Relaxed structures: BaCuCrAs2

One point defect at a time was put into BaCuCrAs2: Cr vacancy; Cr-on-Cu antisite; Cr-on-As antisite. The perfect cell has 25 atoms. Its lattice was held, and the atoms relaxed.

BaCuCrAs2 (I-4m2), spin-polarized, relaxed in r2SCAN:
{"group": "I-4m2", "cell": {"a": 4.13, "c": 12.946}, "sites": [["As", "4e", 0, 0, 0.3552], ["Ba", "2a", 0, 0, 0], ["Cr", "2d", 0, 0.5, 0.75], ["Cu", "2c", 0, 0.5, 0.25]]}

A neutral Cr vacancy in BaCuCrAs2 (I-4m2), 25-atom cell, spin-polarized, relaxed in r2SCAN:
{"group": "I-4", "cell": {"a": 9.235, "c": 12.946}, "sites": [["As", "4e", 0, 0, 0.1488], ["As", "8g", 0.1028, 0.302, 0.6454], ["As", "8g", 0.1032, 0.2937, 0.3514], ["Ba", "2b", 0, 0, 0.5], ["Ba", "8g", 0.0963, 0.3042, 0.0107], ["Cr", "8g", 0.0981, 0.799, 0.7464], ["Cu", "2d", 0, 0.5, 0.75], ["Cu", "8g", 0.1011, 0.7984, 0.2504]]}

A neutral Cr vacancy in BaCuCrAs2 (I-4m2), 25-atom cell, spin-polarized, relaxed in PBEsol:
{"group": "I-4", "cell": {"a": 9.056, "c": 12.707}, "sites": [["As", "4e", 0, 0, 0.1461], ["As", "8g", 0.1015, 0.3018, 0.6444], ["As", "8g", 0.1021, 0.2954, 0.3531], ["Ba", "2b", 0, 0, 0.5], ["Ba", "8g", 0.097, 0.3035, 0.0078], ["Cr", "8g", 0.1006, 0.8004, 0.7469], ["Cu", "2d", 0, 0.5, 0.75], ["Cu", "8g", 0.1017, 0.8008, 0.25]]}

A neutral Cr-on-Cu antisite in BaCuCrAs2 (I-4m2), 25-atom cell, spin-polarized, relaxed in r2SCAN:
{"group": "I-4", "cell": {"a": 9.235, "c": 12.946}, "sites": [["As", "4f", 0, 0.5, 0.6077], ["As", "8g", 0.098, 0.8008, 0.1077], ["As", "8g", 0.102, 0.7979, 0.395], ["Ba", "2c", 0, 0.5, 0.25], ["Ba", "8g", 0.101, 0.7986, 0.7522], ["Cr", "2a", 0, 0, 0], ["Cr", "2b", 0, 0, 0.5], ["Cr", "8g", 0.1008, 0.3049, 0.499], ["Cu", "8g", 0.0984, 0.2984, 0.9965]]}

A neutral Cr-on-Cu antisite in BaCuCrAs2 (I-4m2), 25-atom cell, spin-polarized, relaxed in PBEsol (doubtful):
{"group": "I-4", "cell": {"a": 9.056, "c": 12.707}, "sites": [["As", "4f", 0, 0.5, 0.6033], ["As", "8g", 0.0993, 0.8, 0.3896], ["As", "8g", 0.104, 0.8009, 0.1054], ["Ba", "2c", 0, 0.5, 0.25], ["Ba", "8g", 0.0992, 0.7997, 0.751], ["Cr", "2a", 0, 0, 0], ["Cr", "2b", 0, 0, 0.5], ["Cr", "8g", 0.0999, 0.2952, 0.4998], ["Cu", "8g", 0.0977, 0.3008, 0.0034]]}

A neutral Cr-on-As antisite in BaCuCrAs2 (I-4m2), 25-atom cell, spin-polarized, relaxed in r2SCAN:
25
Lattice="-2.0649 6.1947 6.4729 -6.1947 -2.0649 6.4729 2.0649 -6.1947 6.4729" pbc="T T T"
Cr -2.089 0.087 3.122
Cu 0.007 -2.18 3.487
As -0.03 0.051 4.531
Cr 0 -4.13 5.343
Ba -2.164 -1.906 6.436
Ba -2.065 2.065 6.417
As 0 -4.13 7.973
As -4.202 -4.126 8.351
As -4.058 -0.004 8.351
As -0.062 -0.005 8.398
As -4.068 4.135 8.398
Cu -2.056 -4.119 9.523
Cu -6.204 -0.01 9.523
Cr 0.024 -2.152 9.595
Cr -4.13 -2.065 9.693
Cr -3.955 2.053 9.734
Cu -2.072 0.115 9.959
As -2.139 -6.155 10.954
As -2.034 -2.116 11.004
As -6.121 2.025 10.954
Ba -8.161 3.971 12.909
Ba -3.98 -4.013 13.012
Ba -4.28 -0.116 13.012
Cu -4.13 -2.065 16.137
Cr -6.37 0.012 16.207

A neutral Cr-on-As antisite in BaCuCrAs2 (I-4m2), 25-atom cell, spin-polarized, relaxed in PBEsol (doubtful):
25
Lattice="-2.025 6.0751 6.3533 -6.0751 -2.025 6.3533 2.025 -6.0751 6.3533" pbc="T T T"
Cr -2.04 0.092 3.069
Cu 0.005 -2.041 3.335
Ba -2.101 -1.919 6.3
Ba -2.025 2.025 6.368
As 0 -4.05 7.789
As -4.117 -4.057 8.207
As -3.983 0.007 8.207
As -0.048 0.011 8.257
As -4.002 4.039 8.257
Cu -1.99 -4.051 9.341
Cu -6.11 0.001 9.341
Cr 0.015 -2.117 9.422
Cr -4.05 -2.025 9.512
Cu -2.03 0.016 9.688
Cr -3.812 2.011 9.701
As -2.073 -6.028 10.795
As -2.008 -2.086 10.824
As -6.092 -1.965 10.824
As -6.027 1.978 10.795
Cr -2.025 2.025 11.265
Ba -8.024 3.944 12.653
Ba -3.941 -3.957 12.77
Ba -4.159 -0.093 12.77
Cu -4.05 -2.025 15.878
Cr -6.314 0.014 16.054
